Relaxed structures from a DFT study of C on Si's site next to Zn on Si's site in Si (Fd-3m)

They can include metastable forms, forms that only their symmetry keeps from distorting, and reference structures, such as a clean host or a free molecule. Many lattices were held, and may come from another functional. Learned potentials proposed many of the starting structures, and made any amorphous part.

A supercell with the defect (1 C, 214 Si and 1 Zn atoms), relaxed in HSE06:
216
Lattice="16.3327 0 0 0 0 16.3327 0 -16.3327 0" pbc="T T T"
Si 0.536 -15.921 0.511
Si 14.554 -1.874 0.512
Si 14.304 -13.037 0.58
Si 6.117 -15.66 0.683
Si 11.552 -15.683 0.683
Si 3.347 -12.99 0.665
Si 8.847 -12.941 0.673
Si 0.669 -10.231 0.667
Si 6.113 -10.225 0.674
Si 11.58 -10.226 0.662
Si 3.397 -7.497 0.682
Si 8.87 -7.479 0.675
Si 14.295 -7.485 0.676
Si 0.694 -4.768 0.697
Si 6.124 -4.778 0.689
Si 11.627 -4.707 0.674
Si 3.418 -2.062 0.702
Si 8.825 -2.055 0.695
Si 15.657 -14.41 1.94
Si 4.749 -14.3 2.036
Si 10.195 -14.3 2.044
Si 2.03 -11.591 2.027
Si 7.483 -11.574 2.037
Si 12.935 -11.631 1.982
Si 4.761 -8.857 2.039
Si 10.22 -8.856 2.035
Si 15.652 -8.858 2.03
Si 2.044 -6.138 2.05
Si 7.497 -6.132 2.043
Si 12.94 -6.114 2.036
Si 10.223 -3.398 2.038
Si 15.663 -3.364 2.004
Si 2.015 -0.702 2.007
Si 13.026 -0.688 1.953
Si 4.775 -3.419 2.058
Si 7.473 -0.686 2.051
Si 0.663 -12.993 3.334
Si 11.627 -2.034 3.347
Si 3.376 -15.663 3.378
Si 8.844 -15.663 3.404
Si 14.291 -15.659 3.389
Si 6.119 -12.938 3.394
Si 11.576 -12.947 3.387
Si 3.395 -10.221 3.393
Si 8.851 -10.212 3.394
Si 14.295 -10.244 3.367
Si 0.678 -7.496 3.403
Si 6.128 -7.492 3.401
Si 11.579 -7.483 3.392
Si 3.404 -4.774 3.413
Si 8.861 -4.763 3.402
Si 14.302 -4.736 3.375
Si 0.693 -2.056 3.406
Si 6.123 -2.049 3.417
Si 2.028 -14.302 4.745
Si 15.653 -11.609 4.725
Si 12.935 -8.858 4.744
Si 15.654 -6.109 4.749
Si 10.243 -0.685 4.734
Si 7.484 -14.294 4.759
Si 12.936 -14.298 4.757
Si 4.759 -11.574 4.757
Si 10.215 -11.572 4.752
Si 2.039 -8.855 4.761
Si 7.489 -8.85 4.761
Si 4.767 -6.13 4.769
Si 10.215 -6.126 4.765
Si 2.043 -3.41 4.776
Si 7.498 -3.404 4.771
Si 12.94 -3.396 4.752
Si 4.743 -0.685 4.756
Si 15.656 -0.686 4.753
Si 0.674 -15.656 6.122
Si 6.118 -15.655 6.114
Si 11.575 -15.653 6.121
Si 3.389 -12.935 6.11
Si 8.85 -12.932 6.115
Si 14.292 -12.936 6.12
Si 0.673 -10.224 6.106
Si 6.123 -10.209 6.119
Si 11.574 -10.208 6.117
Si 3.401 -7.489 6.127
Si 8.85 -7.485 6.123
Si 14.297 -7.476 6.115
Si 0.678 -4.763 6.135
Si 6.128 -4.762 6.131
Si 11.579 -4.753 6.122
Si 3.396 -2.042 6.136
Si 8.87 -2.036 6.119
Si 14.294 -2.037 6.124
Si 4.758 -14.292 7.469
Si 10.21 -14.29 7.481
Si 15.653 -14.291 7.488
Si 2.035 -11.572 7.48
Si 7.488 -11.567 7.476
Si 12.936 -11.566 7.481
Si 4.763 -8.847 7.485
Si 10.212 -8.842 7.482
Si 15.654 -8.842 7.481
Si 2.039 -6.122 7.494
Si 7.489 -6.122 7.489
Si 12.935 -6.105 7.498
Si 4.76 -3.399 7.497
Si 10.22 -3.395 7.495
Si 15.651 -3.39 7.499
Si 2.032 -0.676 7.496
Si 7.483 -0.682 7.483
Si 12.938 -0.673 7.489
Si 3.409 -15.649 8.84
Si 8.843 -15.643 8.847
Si 6.115 -12.924 8.829
Si 11.571 -12.926 8.845
Si 3.395 -10.203 8.841
Si 8.847 -10.201 8.84
Si 14.297 -10.208 8.848
Si 6.123 -7.48 8.848
Si 11.574 -7.477 8.847
Si 14.292 -15.645 8.858
Si 0.683 -12.931 8.85
Si 0.673 -7.467 8.863
Si 3.394 -4.754 8.861
Si 8.851 -4.754 8.851
Si 14.295 -4.728 8.883
Si 0.668 -2.027 8.872
Si 6.113 -2.034 8.864
Si 11.58 -2.023 8.865
Si 2.06 -14.287 10.2
Si 7.465 -14.288 10.196
Si 12.936 -14.275 10.216
Si 4.764 -11.559 10.198
Si 10.204 -11.563 10.203
Si 15.649 -11.578 10.218
Si 2.035 -8.841 10.211
Si 7.489 -8.837 10.206
Si 12.935 -8.842 10.206
Si 4.76 -6.119 10.213
Si 10.215 -6.112 10.211
Si 15.654 -6.086 10.248
Si 2.03 -3.387 10.231
Si 7.483 -3.398 10.213
Si 4.729 -0.681 10.237
Si 10.203 -0.672 10.218
Si 15.656 -0.641 10.249
Si 12.935 -3.345 10.269
Si 6.115 -15.65 11.569
Si 0.706 -15.608 11.585
Si 11.56 -15.615 11.585
Si 14.319 -12.957 11.597
Si 3.413 -12.92 11.56
Si 8.813 -12.911 11.551
Si 0.683 -10.21 11.57
Si 6.115 -10.19 11.563
Si 11.57 -10.205 11.566
Si 3.389 -7.47 11.574
Si 8.85 -7.475 11.57
Si 14.292 -7.48 11.574
Si 6.119 -4.755 11.577
Si 0.664 -4.695 11.632
Si 11.575 -4.749 11.584
Si 3.347 -2.026 11.629
Si 8.846 -2.035 11.579
Si 14.301 -1.943 11.677
Si 4.756 -14.29 12.929
Si 10.155 -14.274 12.911
Si 2.063 -11.557 12.926
Si 7.465 -11.555 12.928
Si 12.936 -11.574 12.913
Si 4.759 -8.828 12.931
Si 10.21 -8.841 12.929
Si 15.653 -8.848 12.93
Si 2.028 -6.105 12.942
Si 7.484 -6.119 12.934
Si 12.936 -6.118 12.937
Si 4.747 -3.396 12.939
Si 10.194 -3.406 12.938
Si 7.471 -0.681 12.933
Si 15.648 -14.332 12.979
Si 15.656 -3.301 13.049
Si 1.956 -0.67 13.022
Si 12.84 -0.6 13.037
Si 0.711 -12.941 14.248
Si 11.559 -12.943 14.25
Si 3.399 -15.654 14.292
Si 8.833 -15.654 14.293
Si 6.115 -12.93 14.29
Si 3.41 -10.199 14.289
Si 8.844 -10.207 14.283
Si 14.292 -10.218 14.284
Si 0.675 -7.483 14.295
Si 6.119 -7.473 14.295
Si 11.574 -7.481 14.292
Si 8.844 -4.765 14.302
Si 14.291 -4.751 14.298
Si 3.376 -4.738 14.303
Si 6.116 -2.044 14.299
Si 11.55 -2.046 14.318
Zn 14.695 -15.903 14.531
Si 0.537 -1.874 14.559
Si 1.956 -14.382 15.642
Si 12.837 -14.389 15.575
Si 10.203 -11.578 15.644
Si 15.658 -11.606 15.613
Si 2.033 -8.856 15.649
Si 12.938 -8.85 15.645
Si 7.471 -14.294 15.653
Si 4.73 -11.598 15.653
Si 7.483 -8.843 15.654
Si 4.744 -6.117 15.658
Si 10.243 -6.095 15.656
Si 15.656 -6.115 15.658
Si 2.015 -3.368 15.676
Si 7.473 -3.412 15.659
Si 13.024 -3.314 15.659
Si 4.753 -0.687 15.659
Si 10.169 -0.697 15.667
C 15.791 -0.821 15.79
